Relaxed structures: CsRbSrSe2O8

In CsRbSrSe2O8, every Se atom was replaced by S or Te. Each began in the structure of CsRbSrSe2O8, and the atoms and the lattice relaxed within its symmetry.

CsRbSrSe2O8 (R3m), relaxed in r2SCAN (our DFT code):
{"group": "R3m", "cell": {"a": 5.816, "c": 22.79}, "sites": [["Cs", "3a", 0, 0, 0.8028], ["O", "3a", 0, 0, 0.3219], ["O", "3a", 0, 0, 0.6771], ["O", "9b", 0.0239, 0.5119, 0.2479], ["O", "9b", 0.1784, 0.3569, 0.0844], ["Rb", "3a", 0, 0, 0.2019], ["Se", "3a", 0, 0, 0.3937], ["Se", "3a", 0, 0, 0.6054], ["Sr", "3a", 0, 0, 0]]}

CsRbSrSe2O8 (R3m), relaxed in r2SCAN+D3(BJ) (our DFT code):
{"group": "R3m", "cell": {"a": 5.782, "c": 22.618}, "sites": [["Cs", "3a", 0, 0, 0.8033], ["O", "3a", 0, 0, 0.3218], ["O", "3a", 0, 0, 0.6773], ["O", "9b", 0.0224, 0.5112, 0.2474], ["O", "9b", 0.1777, 0.3554, 0.0851], ["Rb", "3a", 0, 0, 0.2009], ["Se", "3a", 0, 0, 0.3942], ["Se", "3a", 0, 0, 0.6051], ["Sr", "3a", 0, 0, 0]]}

CsRbSrSe2O8 (R3m), relaxed in LDA (SIESTA):
{"group": "R3m", "cell": {"a": 5.657, "c": 22.378}, "sites": [["Cs", "3a", 0, 0, 0.8021], ["O", "3a", 0, 0, 0.3205], ["O", "3a", 0, 0, 0.6789], ["O", "9b", 0.0069, 0.5034, 0.2449], ["O", "9b", 0.1698, 0.3395, 0.0877], ["Rb", "3a", 0, 0, 0.2015], ["Se", "3a", 0, 0, 0.3958], ["Se", "3a", 0, 0, 0.6037], ["Sr", "3a", 0, 0, 0.9998]]}

CsRbSrS2O8 (R3m), relaxed in PBEsol (our DFT code) (doubtful: two programs disagree under PBEsol):
{"group": "R3m", "cell": {"a": 5.587, "c": 22.615}, "sites": [["Cs", "3a", 0, 0, 0.8002], ["O", "3a", 0, 0, 0.3276], ["O", "3a", 0, 0, 0.6709], ["O", "9b", 0.042, 0.521, 0.2497], ["O", "9b", 0.1877, 0.3754, 0.0821], ["Rb", "3a", 0, 0, 0.2074], ["S", "3a", 0, 0, 0.3931], ["S", "3a", 0, 0, 0.6055], ["Sr", "3a", 0, 0, 0]]}

CsRbSrS2O8 (R3m), relaxed in r2SCAN+D3(BJ) (our DFT code):
{"group": "R3m", "cell": {"a": 5.583, "c": 22.439}, "sites": [["Cs", "3a", 0, 0, 0.1982], ["O", "3a", 0, 0, 0.3293], ["O", "3a", 0, 0, 0.672], ["O", "9b", 0.0436, 0.5218, 0.2506], ["O", "9b", 0.1885, 0.377, 0.084], ["Rb", "3a", 0, 0, 0.7952], ["S", "3a", 0, 0, 0.3949], ["S", "3a", 0, 0, 0.6063], ["Sr", "3a", 0, 0, 0]]}

CsRbSrS2O8 (R3m), relaxed in LDA (SIESTA):
{"group": "R3m", "cell": {"a": 5.437, "c": 22.058}, "sites": [["Cs", "3a", 0, 0, 0.8014], ["O", "3a", 0, 0, 0.3273], ["O", "3a", 0, 0, 0.6716], ["O", "9b", 0.0335, 0.5167, 0.2475], ["O", "9b", 0.1833, 0.3667, 0.0846], ["Rb", "3a", 0, 0, 0.2047], ["S", "3a", 0, 0, 0.3948], ["S", "3a", 0, 0, 0.6042], ["Sr", "3a", 0, 0, 0.9998]]}

CsRbSrTe2O8 (R3m), unstable to distortion according to a learned potential, relaxed in PBEsol (our DFT code) (doubtful: two programs disagree under PBEsol):
{"group": "R3m", "cell": {"a": 6.077, "c": 22.615}, "sites": [["Cs", "3a", 0, 0, 0.1935], ["O", "3a", 0, 0, 0.3136], ["O", "3a", 0, 0, 0.687], ["O", "9b", 0.0025, 0.5013, 0.2473], ["O", "9b", 0.168, 0.336, 0.0863], ["Rb", "3a", 0, 0, 0.8047], ["Sr", "3a", 0, 0, 0.9999], ["Te", "3a", 0, 0, 0.3939], ["Te", "3a", 0, 0, 0.6066]]}

CsRbSrTe2O8 (R3m), unstable to distortion according to a learned potential, relaxed in r2SCAN+D3(BJ) (our DFT code):
{"group": "R3m", "cell": {"a": 6.055, "c": 22.67}, "sites": [["Cs", "3a", 0, 0, 0.1934], ["O", "3a", 0, 0, 0.3147], ["O", "3a", 0, 0, 0.686], ["O", "9b", 0.0036, 0.5018, 0.2471], ["O", "9b", 0.1685, 0.337, 0.0864], ["Rb", "3a", 0, 0, 0.805], ["Sr", "3a", 0, 0, 0.9999], ["Te", "3a", 0, 0, 0.3943], ["Te", "3a", 0, 0, 0.6062]]}

CsRbSrS2O8 (R3m), held on the lattice of CsRbSrSe2O8, relaxed in r2SCAN (our DFT code):
{"group": "R3m", "cell": {"a": 5.816, "c": 22.796}, "sites": [["Cs", "3a", 0, 0, 0.7993], ["O", "3a", 0, 0, 0.3267], ["O", "3a", 0, 0, 0.6717], ["O", "9b", 0.0538, 0.5269, 0.2518], ["O", "9b", 0.1936, 0.3872, 0.0798], ["Rb", "3a", 0, 0, 0.2089], ["S", "3a", 0, 0, 0.3913], ["S", "3a", 0, 0, 0.6072], ["Sr", "3a", 0, 0, 0.0001]]}

CsRbSrS2O8 (R3m), held on the lattice of CsRbSrSe2O8, relaxed in PBEsol (our DFT code):
{"group": "R3m", "cell": {"a": 5.794, "c": 22.676}, "sites": [["Cs", "3a", 0, 0, 0.7982], ["O", "3a", 0, 0, 0.3261], ["O", "3a", 0, 0, 0.6724], ["O", "9b", 0.0512, 0.5256, 0.2517], ["O", "9b", 0.1923, 0.3846, 0.08], ["Rb", "3a", 0, 0, 0.2096], ["S", "3a", 0, 0, 0.3912], ["S", "3a", 0, 0, 0.6073], ["Sr", "3a", 0, 0, 0.0001]]}

CsRbSrS2O8 (R3m), held on the lattice of CsRbSrSe2O8, relaxed in r2SCAN+D3(BJ) (our DFT code):
{"group": "R3m", "cell": {"a": 5.783, "c": 22.621}, "sites": [["Cs", "3a", 0, 0, 0.8002], ["O", "3a", 0, 0, 0.3268], ["O", "3a", 0, 0, 0.6717], ["O", "9b", 0.0524, 0.5262, 0.2511], ["O", "9b", 0.1929, 0.3857, 0.0806], ["Rb", "3a", 0, 0, 0.2075], ["S", "3a", 0, 0, 0.3919], ["S", "3a", 0, 0, 0.6067], ["Sr", "3a", 0, 0, 0.0001]]}
